Relaxed structures from a DFT study of the (20-21)[1-210] symmetric tilt grain boundary in hcp Re

They can include metastable forms and reference structures, such as a clean host or a free molecule. Learned potentials proposed many of the starting structures, and made any amorphous part.

One form of the boundary (Re48), relaxed in r2SCAN:
{"group": "P2_1", "cell": {"a": 2.758, "b": 27.858, "c": 9.34, "beta": 98.49}, "sites": [["Re", "2a", 0.004, 0.7153, 0.8294], ["Re", "2a", 0.0193, 0.3762, 0.3127], ["Re", "2a", 0.0703, 0.9215, 0.1696], ["Re", "2a", 0.0755, 0.5507, 0.9626], ["Re", "2a", 0.0806, 0.0834, 0.3167], ["Re", "2a", 0.1004, 0.7928, 0.0162], ["Re", "2a", 0.1446, 0.2493, 0.4519], ["Re", "2a", 0.1631, 0.626, 0.1497], ["Re", "2a", 0.183, 0.0055, 0.5042], ["Re", "2a", 0.2224, 0.757, 0.2937], ["Re", "2a", 0.2348, 0.1737, 0.6372], ["Re", "2a", 0.2818, 0.4597, 0.2828], ["Re", "2a", 0.2954, 0.0439, 0.7823], ["Re", "2a", 0.2962, 0.5903, 0.4309], ["Re", "2a", 0.2993, 0.8318, 0.478], ["Re", "2a", 0.3168, 0.4209, 0.5748], ["Re", "2a", 0.3337, 0.3409, 0.77], ["Re", "2a", 0.3599, 0.9701, 0.9652], ["Re", "2a", 0.3716, 0.2089, 0.9179], ["Re", "2a", 0.3903, 0.6665, 0.6159], ["Re", "2a", 0.405, 0.3753, 0.0599], ["Re", "2a", 0.4372, 0.5008, 0.747], ["Re", "2a", 0.4654, 0.1328, 0.1044], ["Re", "2a", 0.4817, 0.7963, 0.764]]}

One form of the boundary (Re44), relaxed in r2SCAN:
{"group": "P2_1", "cell": {"a": 2.758, "b": 25.549, "c": 9.34, "beta": 98.49}, "sites": [["Re", "2a", 0.0042, 0.0034, 0.3503], ["Re", "2a", 0.026, 0.3217, 0.7915], ["Re", "2a", 0.047, 0.8586, 0.4973], ["Re", "2a", 0.0499, 0.1842, 0.4814], ["Re", "2a", 0.0741, 0.7718, 0.6914], ["Re", "2a", 0.0899, 0.5872, 0.8352], ["Re", "2a", 0.1054, 0.7293, 0.9831], ["Re", "2a", 0.1405, 0.408, 0.9685], ["Re", "2a", 0.1427, 0.0401, 0.629], ["Re", "2a", 0.2255, 0.5482, 0.1162], ["Re", "2a", 0.2368, 0.9581, 0.8162], ["Re", "2a", 0.2528, 0.2179, 0.7684], ["Re", "2a", 0.3139, 0.6299, 0.3037], ["Re", "2a", 0.317, 0.1376, 0.9522], ["Re", "2a", 0.318, 0.3682, 0.2539], ["Re", "2a", 0.3568, 0.8206, 0.9563], ["Re", "2a", 0.3842, 0.9966, 0.0977], ["Re", "2a", 0.3997, 0.4498, 0.4397], ["Re", "2a", 0.4298, 0.1796, 0.23], ["Re", "2a", 0.4575, 0.7709, 0.4359], ["Re", "2a", 0.4688, 0.5941, 0.5821], ["Re", "2a", 0.4775, 0.9116, 0.284]]}

One form of the boundary (Re44), relaxed in r2SCAN:
{"group": "P2_1", "cell": {"a": 2.758, "b": 25.548, "c": 9.34, "beta": 98.49}, "sites": [["Re", "2a", 0.0041, 0.4958, 0.3502], ["Re", "2a", 0.0257, 0.1775, 0.7916], ["Re", "2a", 0.047, 0.6405, 0.4972], ["Re", "2a", 0.0499, 0.3149, 0.4813], ["Re", "2a", 0.074, 0.7274, 0.6914], ["Re", "2a", 0.0901, 0.9119, 0.8352], ["Re", "2a", 0.1054, 0.7699, 0.9832], ["Re", "2a", 0.1405, 0.0912, 0.9685], ["Re", "2a", 0.1427, 0.459, 0.6289], ["Re", "2a", 0.2256, 0.9509, 0.1163], ["Re", "2a", 0.2367, 0.5411, 0.8161], ["Re", "2a", 0.2528, 0.2812, 0.7683], ["Re", "2a", 0.3139, 0.8692, 0.3037], ["Re", "2a", 0.3169, 0.3615, 0.9521], ["Re", "2a", 0.3182, 0.131, 0.254], ["Re", "2a", 0.357, 0.6785, 0.9562], ["Re", "2a", 0.3842, 0.5025, 0.0977], ["Re", "2a", 0.3997, 0.0493, 0.4397], ["Re", "2a", 0.4298, 0.3195, 0.2299], ["Re", "2a", 0.4574, 0.7282, 0.436], ["Re", "2a", 0.4688, 0.905, 0.5822], ["Re", "2a", 0.4775, 0.5875, 0.2839]]}

One form of the boundary (Re40), relaxed in r2SCAN:
{"group": "P2_1", "cell": {"a": 2.758, "b": 23.236, "c": 9.34, "beta": 98.49}, "sites": [["Re", "2a", 0.0074, 0.1853, 0.3514], ["Re", "2a", 0.0428, 0.8417, 0.7969], ["Re", "2a", 0.0573, 0.3833, 0.4895], ["Re", "2a", 0.0914, 0.092, 0.5381], ["Re", "2a", 0.1064, 0.9362, 0.9725], ["Re", "2a", 0.1146, 0.6462, 0.9288], ["Re", "2a", 0.1299, 0.4913, 0.7962], ["Re", "2a", 0.1673, 0.2937, 0.6728], ["Re", "2a", 0.213, 0.7367, 0.1144], ["Re", "2a", 0.2303, 0.5372, 0.2481], ["Re", "2a", 0.2586, 0.1382, 0.8169], ["Re", "2a", 0.3249, 0.3374, 0.9512], ["Re", "2a", 0.3274, 0.8946, 0.2631], ["Re", "2a", 0.3654, 0.6937, 0.3967], ["Re", "2a", 0.3777, 0.0496, 0.9992], ["Re", "2a", 0.4133, 0.2445, 0.138], ["Re", "2a", 0.4562, 0.7846, 0.5808], ["Re", "2a", 0.461, 0.0863, 0.2873], ["Re", "2a", 0.4651, 0.9373, 0.7193], ["Re", "2a", 0.4844, 0.4908, 0.5405]]}

One form of the boundary (Re40), relaxed in r2SCAN:
{"group": "P2_1", "cell": {"a": 2.758, "b": 23.236, "c": 9.34, "beta": 98.49}, "sites": [["Re", "2a", 0.0179, 0.2864, 0.7481], ["Re", "2a", 0.0316, 0.1299, 0.8968], ["Re", "2a", 0.0563, 0.3329, 0.0405], ["Re", "2a", 0.064, 0.4291, 0.2368], ["Re", "2a", 0.0983, 0.587, 0.3855], ["Re", "2a", 0.1248, 0.039, 0.0808], ["Re", "2a", 0.1336, 0.3875, 0.5274], ["Re", "2a", 0.1739, 0.2374, 0.2127], ["Re", "2a", 0.1856, 0.6775, 0.5711], ["Re", "2a", 0.2457, 0.4819, 0.703], ["Re", "2a", 0.2544, 0.8863, 0.2193], ["Re", "2a", 0.2756, 0.0791, 0.362], ["Re", "2a", 0.3336, 0.8324, 0.7039], ["Re", "2a", 0.3437, 0.6384, 0.8514], ["Re", "2a", 0.374, 0.9862, 0.5489], ["Re", "2a", 0.3786, 0.2741, 0.5008], ["Re", "2a", 0.432, 0.4404, 0.9894], ["Re", "2a", 0.442, 0.1855, 0.6832], ["Re", "2a", 0.4465, 0.7317, 0.0381], ["Re", "2a", 0.4948, 0.03, 0.8272]]}

The cleaved cell (Re40), relaxed in r2SCAN:
40
Lattice="2.7583 0 0 -1.3791 9.2381 0 0 0 36.2364" pbc="T T F"
Re 0.929 2.305 7.165
Re 2.306 0.032 7.327
Re 0.939 6.668 8.182
Re -0.449 4.306 8.332
Re 2.308 1.669 9.328
Re -0.446 8.614 9.556
Re -0.451 6.05 10.461
Re 0.924 3.713 10.643
Re 0.93 1.114 11.668
Re 0.941 7.993 11.835
Re 0.924 5.401 12.77
Re 2.283 3.053 12.98
Re 2.324 0.488 13.979
Re -0.417 7.381 14.084
Re -0.511 4.758 15.085
Re 0.839 2.464 15.325
Re 1.06 6.695 16.315
Re -0.335 9.022 16.277
Re 0.668 4.234 17.536
Re 2.064 1.879 17.561
Re 0.317 6.916 18.649
Re -1.022 9.211 18.918
Re 0.534 2.626 19.776
Re 1.902 4.947 19.914
Re -0.937 7.527 20.984
Re 1.823 0.648 21.172
Re 1.872 3.211 22.075
Re 0.485 5.56 22.268
Re 0.462 8.159 23.277
Re 0.474 1.26 23.479
Re 0.48 3.832 24.379
Re -0.907 6.196 24.561
Re -0.906 8.802 25.603
Re 1.855 1.9 25.784
Re 1.853 4.465 26.663
Re 0.473 6.749 26.905
Re 1.853 0.152 27.915
Re 0.472 2.515 28.057
Re 0.475 5.106 28.898
Re -0.907 7.38 29.071
